Relaxed structures from a DFT study of Ti substituting for Ru at the metastable form of the coincidence interface of RuAl(110) with O-terminated α-quartz SiO2(0001)

They can include metastable forms and reference structures, such as a clean host or a free molecule. Learned potentials proposed many of the starting structures, and made any amorphous part.

A periodic cell (Al66O72Ru65Si30Ti), relaxed in r2SCAN with the first 38 atoms held:
234
Lattice="0 8.4365 0 -14.9137 0 0 -0.3775 -0.368 24.6038" pbc="T T T"
Si -12.149 1.539 21.187
Si -7.109 1.477 21.15
Si -4.589 5.694 21.161
Si -9.642 5.775 21.164
Si -2.191 1.655 21.312
Si -14.53 5.957 21.252
O -5.841 2.028 22.003
O -3.254 6.054 22.018
O -13.243 0.809 22.143
O -10.845 1.827 22.109
O -10.687 4.999 22.146
O -5.65 5.104 22.238
O -13.221 6.101 22.187
O -8.434 6.204 22.179
O -8.008 0.705 22.294
O -0.905 1.721 22.322
O -3.345 1.263 22.426
O -0.666 5.483 22.448
Al -5.066 1.272 23.49
Al -14.29 1.354 23.508
Al -2.251 5.518 23.451
Ru -9.938 3.483 23.61
Ru -6.444 3.463 23.625
Al -11.145 5.762 23.739
Ru -9.379 7.643 23.668
Ru -12.75 7.711 23.694
Ru -3.587 7.673 23.72
Al -10.987 1.09 23.755
Al -8.199 1.656 23.828
Ru -0.695 3.489 23.822
Al -8.128 5.328 23.751
Al -14.022 5.457 23.793
Ru -6.732 7.784 23.785
Al -2.129 1.328 23.922
Ru -3.637 3.45 23.909
Al -5.231 5.747 23.873
Ru -0.716 7.587 23.914
Ru -12.616 3.34 23.998
Ru -6.234 1.72 1.111
Ru -12.244 1.82 1.059
Ru -3.235 5.914 1.12
Ru -9.239 5.962 1.142
Ru -9.256 1.732 1.187
Ru -0.242 1.707 1.208
Ru -3.33 1.764 1.195
Al -7.757 3.846 1.169
Ru -12.214 5.93 1.183
Ru -6.294 5.969 1.186
Ru -0.338 6.012 1.152
Al -10.737 8.055 1.158
Al -4.746 8.059 1.205
Al -1.737 3.823 1.301
Al -13.813 3.898 1.331
Al -10.631 3.879 1.316
Al -4.838 3.87 1.258
Al -13.652 8.067 1.264
Al -7.773 8.072 1.26
Al -1.851 8.109 1.285
Al -13.685 1.737 3.326
Al -7.721 1.723 3.291
Al -4.794 1.749 3.317
Al -1.786 1.734 3.312
Al -10.757 1.75 3.298
Ru -9.209 3.834 3.341
Ru -3.278 3.842 3.328
Ru -12.223 3.856 3.341
Ru -6.284 3.861 3.311
Al -13.727 5.964 3.314
Al -10.714 5.95 3.305
Al -7.782 5.978 3.302
Al -4.738 5.952 3.275
Al -1.785 5.962 3.314
Ru -12.206 8.062 3.304
Ru -9.262 8.08 3.302
Ru -6.243 8.061 3.313
Ru -3.287 8.071 3.323
Ru -0.285 8.07 3.329
Ru -0.299 3.843 3.382
Ru -12.223 1.728 5.439
Ru -3.279 1.744 5.434
Ru -0.286 1.744 5.434
Ru -9.241 1.753 5.421
Ru -6.242 1.755 5.443
Al -10.757 3.845 5.437
Al -7.725 3.85 5.447
Al -4.756 3.857 5.406
Ru -9.243 5.94 5.437
Ru -12.219 5.96 5.427
Ru -6.25 5.96 5.387
Ru -3.253 5.963 5.416
Ru -0.301 5.952 5.436
Al -13.718 8.06 5.437
Al -10.738 8.064 5.409
Al -7.754 8.073 5.392
Al -4.738 8.073 5.413
Al -1.778 8.076 5.429
Al -13.683 3.849 5.466
Al -1.802 3.845 5.468
Al -4.747 5.976 7.438
Al -10.753 1.739 7.536
Al -7.716 1.732 7.509
Al -1.792 1.753 7.517
Ru -0.277 3.849 7.538
Al -10.731 5.941 7.542
Al -13.726 5.952 7.517
Al -7.708 5.97 7.485
Ru -12.231 8.058 7.545
Ru -9.272 8.061 7.492
Ru -6.199 8.088 7.475
Ru -3.239 8.077 7.546
Al -13.722 1.735 7.556
Al -4.738 1.749 7.599
Ru -12.207 3.839 7.613
Ru -9.2 3.828 7.554
Ru -6.235 3.852 7.583
Ru -3.315 3.855 7.554
Al -1.782 5.958 7.6
Ru -0.315 8.057 7.552
Al -7.736 8.043 9.331
Al -1.782 3.956 9.49
Al -13.728 8.054 9.537
Ru -9.244 1.71 9.629
Al -13.764 3.799 9.647
Al -10.558 3.825 9.637
Ru -6.102 6.023 9.64
Al -10.818 8.042 9.602
Al -4.688 8.159 9.602
Al -4.809 3.802 9.73
Ru -7.722 3.968 9.654
Ru -12.257 5.877 9.735
Ru -9.159 5.983 9.732
Ru -3.401 5.963 9.692
Al -1.783 7.996 9.674
Ru -6.285 1.719 9.793
Ru -0.361 1.738 9.758
Ru -3.168 1.789 9.825
Ru -12.27 1.737 9.866
Ru -0.2 5.945 9.853
Ru -6.886 -0.07 11.522
Ru -9.111 7.944 11.575
Ru -10.768 1.624 11.712
Al -7.902 2.475 11.688
Al -1.88 5.701 11.721
Ru -10.778 5.773 11.716
Al -4.606 1.618 11.843
Al -1.462 2.612 11.784
Al -14.014 1.207 11.852
Al -7.213 5.694 11.887
Ti -11.769 3.897 12.028
Al -13.549 6.306 12.034
O -2.207 4.061 12.685
O -4.978 0.136 12.769
O -7.421 4.159 12.777
O -14.457 8.106 12.791
O -13.415 4.562 12.922
O -10.34 0.17 13.065
O -14.875 2.413 13.076
O -9.006 2.382 13.132
O -4.492 2.792 13.115
O -1.78 6.722 13.119
O -12.137 6.71 13.158
O -6.721 6.747 13.26
Si -3.403 3.701 13.813
Si -0.795 7.74 13.833
Si -14.053 3.512 13.994
Si -8.37 3.589 13.991
Si -5.84 7.905 13.973
Si -11.266 7.724 14.059
O -1.655 0.567 14.394
O -4.098 5.002 14.442
O -9.469 4.625 14.562
O -6.828 0.559 14.654
O -12.841 2.795 14.824
O -12.276 0.259 14.851
O -2.626 2.924 15.001
O -14.935 4.407 14.99
O -10.27 7.025 15.127
O -14.977 7.064 15.114
O -7.448 3.084 15.213
O -4.902 7.351 15.164
Si -2.045 1.563 15.617
Si -4.425 5.921 15.725
Si -12.244 1.585 15.756
Si -7.021 1.645 15.82
Si -9.601 5.711 15.768
Si -14.599 5.718 15.894
O -10.738 1.872 16.278
O -13.036 5.779 16.291
O -0.7 1.922 16.435
O -8.137 5.971 16.388
O -5.635 1.848 16.612
O -3.062 6.13 16.562
O -3.123 0.957 16.657
O -5.584 5.29 16.675
O -8.21 1.148 16.791
O -10.579 5.162 16.936
O -13.17 1.315 17.048
O -0.547 5.572 17.237
Si -9.665 1.419 17.427
Si -6.999 5.489 17.445
Si -4.459 1.236 17.525
Si -12.045 5.478 17.538
Si -14.657 1.469 17.646
Si -2.075 5.647 17.731
O -10.098 0.03 18.133
O -4.91 -0.165 18.175
O -7.43 4.104 18.173
O -2.492 4.178 18.231
O -0.284 0.08 18.263
O -12.579 4.177 18.326
O -9.575 2.607 18.518
O -6.886 6.631 18.584
O -12.013 6.737 18.552
O -4.194 2.279 18.735
O -14.628 2.583 18.816
O -2.106 6.703 18.954
Si -8.506 3.562 19.268
Si -5.931 7.714 19.297
Si -11.047 7.822 19.273
Si -3.423 3.532 19.371
Si -13.582 3.632 19.466
Si -1.133 7.875 19.477
O -6.796 0.481 19.92
O -11.913 0.583 19.908
O -4.428 4.644 19.94
O -9.25 4.824 19.925
O -14.435 4.842 20.105
O -2.071 0.546 20.169
O -7.82 2.751 20.471
O -10.225 7.118 20.467
O -5.106 7.07 20.509
O -12.74 2.941 20.644
O -2.497 3.065 20.62
O -15.02 7.332 20.593

A periodic cell (Al66O72Ru65Si30Ti), relaxed in r2SCAN with the first 38 atoms held:
234
Lattice="0 8.4365 0 -14.9137 0 0 -0.3775 -0.368 24.6038" pbc="T T T"
Si -12.149 1.539 21.187
Si -7.109 1.477 21.15
Si -4.589 5.694 21.161
Si -9.642 5.775 21.164
Si -2.191 1.655 21.312
Si -14.53 5.957 21.252
O -5.841 2.028 22.003
O -3.254 6.054 22.018
O -13.243 0.809 22.143
O -10.845 1.827 22.109
O -10.687 4.999 22.146
O -5.65 5.104 22.238
O -13.221 6.101 22.187
O -8.434 6.204 22.179
O -8.008 0.705 22.294
O -0.905 1.721 22.322
O -3.345 1.263 22.426
O -0.666 5.483 22.448
Al -5.066 1.272 23.49
Al -14.29 1.354 23.508
Al -2.251 5.518 23.451
Ru -9.938 3.483 23.61
Ru -6.444 3.463 23.625
Al -11.145 5.762 23.739
Ru -9.379 7.643 23.668
Ru -12.75 7.711 23.694
Ru -3.587 7.673 23.72
Al -10.987 1.09 23.755
Al -8.199 1.656 23.828
Ru -0.695 3.489 23.822
Al -8.128 5.328 23.751
Al -14.022 5.457 23.793
Ru -6.732 7.784 23.785
Al -2.129 1.328 23.922
Ru -3.637 3.45 23.909
Al -5.231 5.747 23.873
Ru -0.716 7.587 23.914
Ru -12.616 3.34 23.998
Ru -6.243 1.717 1.112
Ru -12.25 1.817 1.06
Ru -3.241 5.91 1.115
Ru -9.246 5.958 1.141
Ru -0.345 6.009 1.148
Ru -9.262 1.729 1.189
Ru -0.246 1.703 1.208
Ru -3.338 1.759 1.193
Al -7.767 3.844 1.171
Ru -12.22 5.927 1.182
Ru -6.3 5.966 1.184
Al -10.743 8.053 1.161
Al -4.757 8.056 1.207
Al -1.743 3.818 1.3
Al -13.819 3.894 1.329
Al -10.639 3.875 1.317
Al -4.845 3.866 1.257
Al -13.655 8.063 1.267
Al -7.783 8.068 1.262
Al -1.858 8.106 1.284
Al -13.691 1.729 3.33
Al -10.769 1.743 3.307
Al -7.741 1.717 3.299
Al -4.815 1.743 3.318
Al -1.8 1.727 3.308
Ru -12.238 3.848 3.342
Ru -9.227 3.824 3.343
Ru -3.289 3.834 3.325
Ru -6.299 3.854 3.308
Al -10.721 5.943 3.299
Al -4.747 5.945 3.262
Al -13.743 5.959 3.305
Al -7.804 5.969 3.295
Al -1.804 5.956 3.306
Ru -12.216 8.055 3.314
Ru -9.277 8.076 3.312
Ru -6.263 8.054 3.32
Ru -3.303 8.066 3.319
Ru -0.3 8.064 3.329
Ru -0.311 3.836 3.381
Ru -9.265 1.748 5.446
Ru -3.302 1.733 5.422
Ru -0.301 1.73 5.427
Al -10.781 3.835 5.441
Al -7.756 3.841 5.449
Al -4.773 3.843 5.394
Ru -9.266 5.93 5.433
Ru -0.328 5.943 5.422
Ru -12.239 5.95 5.407
Ru -6.265 5.952 5.36
Ru -3.277 5.952 5.411
Al -13.734 8.053 5.438
Al -10.749 8.056 5.433
Al -7.791 8.063 5.412
Al -4.756 8.065 5.414
Al -1.806 8.064 5.429
Ru -12.239 1.722 5.455
Ru -6.274 1.744 5.452
Al -13.705 3.836 5.474
Al -1.817 3.834 5.465
Al -7.699 5.957 7.439
Al -4.776 5.962 7.423
Al -7.768 1.716 7.545
Al -1.815 1.742 7.479
Ru -3.334 3.842 7.543
Al -13.762 5.948 7.458
Al -10.779 5.935 7.515
Ru -0.345 8.049 7.548
Ru -6.226 8.078 7.471
Al -13.753 1.721 7.565
Al -10.776 1.722 7.564
Al -4.749 1.729 7.6
Ru -12.229 3.843 7.637
Ru -9.244 3.831 7.582
Ru -6.249 3.823 7.551
Ru -0.302 3.832 7.55
Al -1.813 5.943 7.591
Ru -12.257 8.04 7.561
Ru -9.306 8.029 7.553
Ru -3.272 8.058 7.554
Al -7.731 8.048 9.364
Al -1.824 3.964 9.493
Al -13.781 8.104 9.545
Ru -7.753 3.925 9.614
Ru -9.18 5.948 9.64
Ru -6.144 5.982 9.637
Al -4.737 8.155 9.619
Ru -9.312 1.651 9.749
Al -13.824 3.72 9.684
Al -10.611 3.817 9.726
Al -4.822 3.764 9.69
Ru -12.422 5.9 9.717
Ru -3.458 5.943 9.703
Al -1.82 7.933 9.667
Al -10.915 8.017 9.689
Ru -12.266 1.711 9.797
Ru -6.291 1.715 9.764
Ru -0.468 1.711 9.784
Ru -3.141 1.756 9.79
Ru -0.208 5.924 9.791
Ru -10.684 5.941 11.463
Ru -6.796 8.181 11.534
Al -7.754 2.478 11.652
Ru -12.125 3.688 11.659
Al -1.872 5.75 11.675
Ti -9.025 8.011 11.745
Al -13.846 1.321 11.837
Al -4.659 1.643 11.812
Ru -10.715 1.865 11.864
Al -1.275 2.729 11.853
Al -6.592 5.565 11.957
Al -13.392 6.425 12.137
O -2.135 4.13 12.686
O -7.228 4.162 12.806
O -14.313 8.126 12.77
O -4.485 2.982 12.924
O -4.76 0.301 12.968
O -8.932 2.496 13.04
O -13.508 4.804 12.976
O -1.674 6.783 13.047
O -14.784 2.488 13.088
O -11.901 6.786 13.111
O -10.112 0.284 13.195
O -6.456 6.76 13.263
Si -3.382 3.754 13.752
Si -0.685 7.768 13.797
Si -13.956 3.623 13.986
Si -8.285 3.658 13.956
Si -5.691 7.985 14.03
Si -11.123 7.814 14.075
O -1.538 0.589 14.375
O -4.058 5.047 14.431
O -9.36 4.739 14.479
O -6.819 0.544 14.653
O -12.208 0.33 14.795
O -12.765 2.881 14.826
O -2.667 2.879 14.906
O -14.897 4.381 15.06
O -14.9 7.054 15.074
O -7.456 3.076 15.209
O -10.2 7.09 15.196
O -4.854 7.383 15.272
Si -2.029 1.567 15.576
Si -12.217 1.64 15.732
Si -7.019 1.64 15.817
Si -9.541 5.737 15.759
Si -4.376 5.926 15.753
Si -14.548 5.725 15.898
O -10.721 1.893 16.298
O -12.981 5.79 16.281
O -8.078 5.961 16.396
O -0.737 1.969 16.452
O -3.119 0.948 16.599
O -5.627 1.842 16.599
O -2.999 6.103 16.564
O -5.53 5.263 16.689
O -8.2 1.145 16.791
O -10.53 5.136 16.894
O -13.184 1.331 16.986
O -0.484 5.636 17.257
Si -9.648 1.433 17.436
Si -4.431 1.245 17.499
Si -11.988 5.472 17.518
Si -6.946 5.483 17.457
Si -14.654 1.5 17.622
Si -2.013 5.661 17.747
O -4.868 -0.139 18.196
O -10.067 0.051 18.16
O -7.387 4.108 18.197
O -15.175 0.11 18.262
O -12.53 4.185 18.327
O -2.416 4.197 18.264
O -9.549 2.628 18.516
O -11.954 6.733 18.53
O -6.837 6.641 18.577
O -4.148 2.313 18.683
O -14.595 2.61 18.793
O -2.085 6.729 18.955
Si -8.484 3.575 19.275
Si -5.902 7.732 19.3
Si -11.028 7.83 19.279
Si -3.393 3.551 19.364
Si -13.551 3.648 19.457
Si -1.108 7.897 19.473
O -6.786 0.491 19.915
O -11.916 0.58 19.908
O -4.413 4.657 19.927
O -9.237 4.839 19.919
O -14.414 4.852 20.097
O -2.058 0.559 20.162
O -7.821 2.758 20.485
O -10.222 7.127 20.483
O -5.099 7.08 20.523
O -12.73 2.944 20.643
O -2.504 3.069 20.633
O -15.008 7.339 20.594

A periodic cell (Al66O72Ru65Si30Ti), relaxed in r2SCAN with the first 38 atoms held:
234
Lattice="0 8.4365 0 -14.9137 0 0 -0.3775 -0.368 24.6038" pbc="T T T"
Si -12.149 1.539 21.187
Si -7.109 1.477 21.15
Si -4.589 5.694 21.161
Si -9.642 5.775 21.164
Si -2.191 1.655 21.312
Si -14.53 5.957 21.252
O -5.841 2.028 22.003
O -3.254 6.054 22.018
O -13.243 0.809 22.143
O -10.845 1.827 22.109
O -10.687 4.999 22.146
O -5.65 5.104 22.238
O -13.221 6.101 22.187
O -8.434 6.204 22.179
O -8.008 0.705 22.294
O -0.905 1.721 22.322
O -3.345 1.263 22.426
O -0.666 5.483 22.448
Al -5.066 1.272 23.49
Al -14.29 1.354 23.508
Al -2.251 5.518 23.451
Ru -9.938 3.483 23.61
Ru -6.444 3.463 23.625
Al -11.145 5.762 23.739
Ru -9.379 7.643 23.668
Ru -12.75 7.711 23.694
Ru -3.587 7.673 23.72
Al -10.987 1.09 23.755
Al -8.199 1.656 23.828
Ru -0.695 3.489 23.822
Al -8.128 5.328 23.751
Al -14.022 5.457 23.793
Ru -6.732 7.784 23.785
Al -2.129 1.328 23.922
Ru -3.637 3.45 23.909
Al -5.231 5.747 23.873
Ru -0.716 7.587 23.914
Ru -12.616 3.34 23.998
Ru -6.233 1.718 1.11
Ru -12.247 1.818 1.058
Ru -3.232 5.912 1.117
Ru -9.24 5.962 1.143
Ru -9.254 1.73 1.185
Ru -0.237 1.705 1.205
Ru -3.33 1.762 1.193
Al -7.756 3.846 1.169
Ru -12.211 5.93 1.183
Ru -6.294 5.97 1.186
Ru -0.338 6.011 1.154
Al -10.735 8.054 1.162
Al -4.746 8.055 1.212
Al -1.734 3.821 1.298
Al -13.81 3.898 1.33
Al -10.631 3.877 1.315
Al -4.839 3.87 1.258
Al -13.651 8.062 1.266
Al -7.772 8.069 1.265
Al -1.851 8.108 1.287
Al -13.688 1.734 3.336
Al -10.766 1.744 3.282
Al -7.718 1.721 3.285
Al -4.793 1.747 3.314
Al -1.773 1.732 3.296
Ru -9.212 3.83 3.344
Ru -3.27 3.84 3.32
Ru -12.22 3.851 3.343
Ru -6.286 3.861 3.306
Al -10.712 5.948 3.308
Al -13.72 5.96 3.31
Al -7.781 5.973 3.302
Al -4.733 5.952 3.274
Al -1.789 5.961 3.317
Ru -12.206 8.058 3.31
Ru -9.26 8.077 3.312
Ru -6.245 8.054 3.327
Ru -3.284 8.072 3.329
Ru -0.281 8.064 3.335
Ru -0.295 3.844 3.379
Ru -12.213 1.723 5.443
Ru -9.264 1.741 5.4
Ru -3.244 1.742 5.406
Ru -0.294 1.739 5.442
Ru -6.246 1.759 5.427
Al -10.753 3.844 5.449
Al -7.74 3.846 5.45
Al -4.742 3.852 5.378
Ru -12.221 5.947 5.431
Ru -9.236 5.938 5.438
Ru -0.29 5.95 5.427
Ru -6.242 5.955 5.389
Ru -3.257 5.966 5.423
Al -10.743 8.047 5.421
Al -13.708 8.059 5.448
Al -7.752 8.071 5.416
Al -4.739 8.078 5.432
Al -1.775 8.063 5.44
Al -13.679 3.837 5.464
Al -1.793 3.852 5.467
Al -7.799 1.741 7.438
Al -13.711 1.724 7.537
Al -4.666 1.744 7.483
Ru -6.206 3.847 7.548
Ru -0.262 3.84 7.536
Ru -3.319 3.866 7.536
Al -10.732 5.934 7.541
Al -13.729 5.954 7.52
Al -7.708 5.974 7.476
Al -4.756 6.008 7.473
Ru -9.286 8.053 7.513
Ru -6.206 8.16 7.542
Al -10.75 1.734 7.558
Al -1.799 1.759 7.57
Ru -12.21 3.836 7.63
Ru -9.227 3.842 7.585
Al -1.755 5.957 7.576
Ru -12.216 8.042 7.574
Ru -3.234 8.082 7.562
Ru -0.308 8.067 7.552
Al -7.8 7.925 9.37
Al -1.763 3.898 9.479
Ru -7.589 3.822 9.604
Al -13.72 8.031 9.554
Ru -9.213 1.659 9.686
Ru -0.307 1.727 9.746
Al -13.762 3.8 9.702
Al -10.572 3.756 9.701
Ru -9.208 5.908 9.748
Ru -6.204 5.989 9.651
Ru -3.278 5.951 9.652
Al -10.821 8.014 9.694
Al -4.633 8.009 9.678
Al -1.767 8.054 9.693
Ru -12.263 1.698 9.801
Ti -6.249 1.679 9.769
Al -4.731 3.933 9.759
Ru -12.246 5.877 9.751
Ru -0.218 5.951 9.828
Ru -3.311 1.784 9.864
Ru -6.797 0.193 11.423
Ru -10.688 5.742 11.636
Ru -9.173 7.991 11.587
Ru -12.038 3.73 11.72
Al -1.863 5.655 11.736
Ru -10.771 1.724 11.763
Al -7.952 2.473 11.791
Al -1.5 2.543 11.766
Al -13.984 1.244 11.873
Al -7.323 5.758 11.93
Al -4.48 1.507 12.002
Al -13.539 6.33 12.075
O -2.22 4.025 12.684
O -7.523 4.141 12.73
O -5.093 0.022 12.779
O -14.431 8.088 12.787
O -13.564 4.678 12.912
O -10.358 0.219 13.057
O -14.859 2.41 13.085
O -12.064 6.699 13.112
O -1.757 6.71 13.106
O -9.102 2.403 13.204
O -4.433 2.67 13.276
O -6.844 6.616 13.405
Si -0.784 7.737 13.828
Si -3.364 3.678 13.87
Si -14.045 3.55 13.977
Si -8.429 3.62 14.015
Si -11.265 7.744 14.044
Si -5.961 7.814 14.006
O -1.659 0.57 14.368
O -4.09 4.985 14.452
O -9.478 4.702 14.566
O -6.897 0.536 14.651
O -12.295 0.284 14.809
O -12.849 2.83 14.836
O -14.936 4.392 15.025
O -2.54 2.963 15.061
O -14.985 7.065 15.117
O -10.265 7.091 15.139
O -7.465 3.094 15.197
O -4.954 7.329 15.178
Si -2.018 1.554 15.62
Si -12.246 1.605 15.732
Si -4.444 5.907 15.732
Si -7.041 1.648 15.804
Si -9.603 5.772 15.782
Si -14.606 5.716 15.9
O -10.732 1.871 16.255
O -13.044 5.802 16.301
O -0.667 1.86 16.436
O -8.139 6.007 16.414
O -3.123 0.951 16.636
O -5.636 1.836 16.571
O -3.081 6.134 16.568
O -5.593 5.262 16.685
O -8.21 1.174 16.81
O -10.581 5.208 16.943
O -13.136 1.305 17.049
O -0.556 5.593 17.245
Si -9.678 1.425 17.421
Si -4.464 1.237 17.498
Si -12.052 5.495 17.543
Si -7.005 5.486 17.455
Si -14.62 1.447 17.652
Si -2.085 5.658 17.733
O -10.106 0.031 18.125
O -4.916 -0.156 18.167
O -7.452 4.099 18.168
O -2.491 4.189 18.239
O -15.158 0.064 18.287
O -12.573 4.185 18.326
O -9.603 2.608 18.523
O -6.871 6.617 18.603
O -12.027 6.743 18.572
O -4.2 2.289 18.704
O -14.611 2.578 18.809
O -2.114 6.718 18.955
Si -8.522 3.555 19.266
Si -5.922 7.716 19.297
Si -11.047 7.825 19.274
Si -3.431 3.532 19.363
Si -13.575 3.634 19.464
Si -1.129 7.876 19.481
O -6.79 0.477 19.926
O -11.91 0.587 19.911
O -4.437 4.64 19.942
O -9.255 4.82 19.929
O -14.433 4.842 20.105
O -2.065 0.554 20.164
O -7.828 2.744 20.466
O -10.219 7.121 20.466
O -5.09 7.077 20.51
O -12.739 2.944 20.648
O -2.512 3.061 20.618
O -15.032 7.333 20.612

A slab (Al66O72Ru65Si30Ti, net moment 4.9 μB), relaxed in r2SCAN with the first 38 atoms held:
234
Lattice="0 8.4365 0 -14.9137 0 0 0 0 36.83" pbc="T T F"
Si -7.109 1.477 15.143
Si -12.149 1.539 15.18
Si -4.589 5.694 15.153
Si -9.642 5.775 15.157
Si -14.53 5.957 15.245
Si -2.191 1.655 15.305
O -5.841 2.028 15.995
O -3.254 6.054 16.011
O -13.243 0.809 16.136
O -10.845 1.827 16.102
O -10.687 4.999 16.139
O -5.65 5.104 16.231
O -13.221 6.101 16.18
O -8.434 6.204 16.172
O -8.008 0.705 16.287
O -0.905 1.721 16.315
O -3.345 1.263 16.419
O -0.666 5.483 16.441
Al -2.251 5.518 17.443
Al -5.066 1.272 17.483
Al -14.29 1.354 17.501
Ru -9.938 3.483 17.603
Ru -6.444 3.463 17.618
Al -10.987 1.09 17.748
Al -8.128 5.328 17.744
Al -11.145 5.762 17.732
Ru -9.379 7.643 17.661
Ru -12.75 7.711 17.687
Ru -3.587 7.673 17.713
Al -8.199 1.656 17.82
Ru -0.695 3.489 17.815
Al -14.022 5.457 17.786
Ru -6.732 7.784 17.778
Al -2.129 1.328 17.915
Ru -3.637 3.45 17.902
Al -5.231 5.747 17.865
Ru -0.716 7.587 17.907
Ru -12.616 3.34 17.99
O -3.82 2.892 6.539
O -10.704 7.765 6.499
O -8.721 2.832 6.586
O -1.265 7.031 6.573
O -6.33 7.072 6.592
O -13.501 3.026 6.671
O -9.622 2.01 7.647
O -4.757 2.114 7.6
O -12.024 5.122 7.563
O -2.285 6.342 7.617
O -7.226 6.284 7.682
O -12.549 6.456 7.765
Si -13.15 3.911 7.933
Si -11.307 7.563 7.982
Si -8.733 3.279 8.138
Si -3.82 3.35 8.089
Si -6.302 7.541 8.137
Si -1.308 7.548 8.105
O -1.893 0.547 8.484
O -12.098 0.375 8.636
O -4.467 4.714 8.588
O -6.961 0.455 8.655
O -9.454 4.586 8.67
O -14.402 4.663 8.667
O -12.457 2.995 9.104
O -7.484 2.985 9.126
O -2.606 3.001 9.09
O -10.191 7.08 9.073
O -5.051 7.222 9.111
O -0.148 7.214 9.167
Si -12.058 1.569 9.709
Si -2.029 1.615 9.684
Si -4.547 5.824 9.748
Si -6.996 1.595 9.788
Si -14.496 5.814 9.77
Si -9.59 5.758 9.757
O -10.559 1.692 10.327
O -0.613 1.909 10.382
O -8.136 6.031 10.434
O -5.542 1.828 10.462
O -13.073 6.062 10.488
O -3.118 6.086 10.459
O -3.046 1.03 10.81
O -8.037 1.142 10.942
O -5.606 5.309 10.859
O -0.611 5.37 10.948
O -13.061 1.202 10.951
O -10.583 5.278 10.952
Si -9.539 1.323 11.506
Si -4.47 1.254 11.525
Si -7.061 5.506 11.522
Si -14.529 1.446 11.558
Si -12.03 5.561 11.596
Si -2.061 5.598 11.58
O -4.973 8.287 12.148
O -7.489 4.096 12.196
O -2.528 4.179 12.199
O -9.948 8.375 12.236
O -0.193 0.099 12.255
O -12.525 4.218 12.345
O -9.569 2.527 12.596
O -4.301 2.31 12.749
O -14.516 2.57 12.733
O -6.954 6.622 12.693
O -11.961 6.724 12.718
O -2.001 6.703 12.779
Si -8.538 3.542 13.297
Si -3.448 3.535 13.342
Si -5.948 7.715 13.302
Si -10.984 7.83 13.34
Si -13.545 3.64 13.443
Si -1.098 7.882 13.409
O -6.798 0.495 13.923
O -11.862 0.619 13.9
O -4.43 4.652 13.943
O -9.295 4.821 13.919
O -14.431 4.824 14.111
O -2.048 0.527 14.164
O -7.826 2.78 14.525
O -5.09 7.086 14.511
O -2.516 3.051 14.593
O -10.2 7.173 14.587
O -0.129 7.316 14.582
O -12.749 2.947 14.666
Ru -6.614 1.347 19.709
Ru -12.629 1.454 19.656
Ru -3.618 5.541 19.72
Ru -9.619 5.59 19.741
Ru -0.626 1.335 19.805
Ru -9.633 1.36 19.782
Ru -3.715 1.393 19.791
Al -8.133 3.476 19.764
Ru -12.594 5.538 19.766
Ru -6.675 5.6 19.783
Ru -0.725 5.641 19.75
Al -11.116 7.684 19.752
Al -5.127 7.685 19.805
Al -14.214 3.522 19.938
Al -10.999 3.5 19.916
Al -5.222 3.5 19.858
Al -2.124 3.451 19.9
Al -14.033 7.693 19.857
Al -8.157 7.698 19.858
Al -2.238 7.737 19.886
Al -8.113 1.346 21.879
Al -14.078 1.367 21.927
Al -11.136 1.378 21.888
Al -5.176 1.374 21.917
Al -2.175 1.357 21.902
Ru -12.608 3.481 21.933
Ru -9.584 3.464 21.94
Ru -6.671 3.482 21.919
Ru -3.666 3.469 21.935
Al -14.114 5.59 21.902
Al -11.096 5.575 21.896
Al -8.158 5.604 21.903
Al -5.133 5.575 21.875
Al -2.183 5.592 21.922
Ru -12.59 7.689 21.895
Ru -9.648 7.702 21.904
Ru -6.631 7.687 21.914
Ru -3.68 7.694 21.929
Ru -0.67 7.694 21.928
Ru -0.696 3.474 21.985
Ru -12.603 1.368 24.022
Ru -9.629 1.374 24.014
Ru -6.65 1.372 24.024
Ru -3.656 1.363 24.025
Ru -0.688 1.37 24.029
Al -11.115 3.474 24.035
Al -5.149 3.467 24.032
Ru -12.608 5.583 23.999
Ru -9.625 5.574 24.024
Ru -6.633 5.571 24.006
Ru -3.671 5.587 24.027
Ru -0.687 5.581 24.028
Al -14.094 7.694 24.03
Al -11.131 7.693 24.019
Al -8.144 7.689 23.999
Al -5.152 7.696 24.026
Al -2.165 7.69 24.033
Al -14.087 3.474 24.065
Al -8.13 3.476 24.069
Al -2.194 3.477 24.08
Al -14.106 1.369 26.114
Al -11.125 1.371 26.113
Al -8.138 1.354 26.096
Al -5.145 1.366 26.115
Al -14.099 5.586 26.098
Al -11.132 5.579 26.091
Al -8.092 5.588 26.103
Al -5.17 5.575 26.125
Ru -12.618 7.698 26.149
Ru -9.654 7.681 26.116
Ru -6.632 7.691 26.104
Ru -3.655 7.695 26.127
Ru -0.681 7.695 26.146
Al -2.18 1.373 26.16
Ru -12.578 3.479 26.169
Ru -9.584 3.483 26.224
Ru -6.669 3.462 26.202
Ru -3.694 3.471 26.167
Ru -0.681 3.476 26.166
Al -2.193 5.577 26.158
Al -8.168 7.724 28.068
Ru -6.634 1.347 28.233
Ru -9.656 1.362 28.247
Al -14.084 3.486 28.202
Al -2.164 3.485 28.189
Ru -9.654 5.611 28.209
Al -14.085 7.689 28.222
Al -11.185 7.689 28.231
Al -5.11 7.651 28.17
Al -2.204 7.687 28.177
Ru -0.661 1.347 28.335
Ru -12.617 1.352 28.319
Al -11.036 3.481 28.29
Al -5.225 3.491 28.299
Ru -3.71 5.55 28.299
Ru -12.586 5.57 28.262
Ru -6.658 5.63 28.325
Ru -0.643 5.611 28.302
Ru -3.705 1.393 28.351
Ru -8.079 3.473 28.43
Al -2.191 5.583 30.131
Ru -6.904 7.533 30.145
Al -5.211 0.897 30.235
Ti -11.134 1.273 30.207
Al -8.118 1.43 30.22
Al -2.175 1.366 30.167
Ru -9.51 7.667 30.245
Al -14.133 1.786 30.302
Ru -12.444 3.54 30.346
Al -14.081 5.32 30.26
Al -8.322 5.265 30.288
Ru -11.068 5.734 30.266
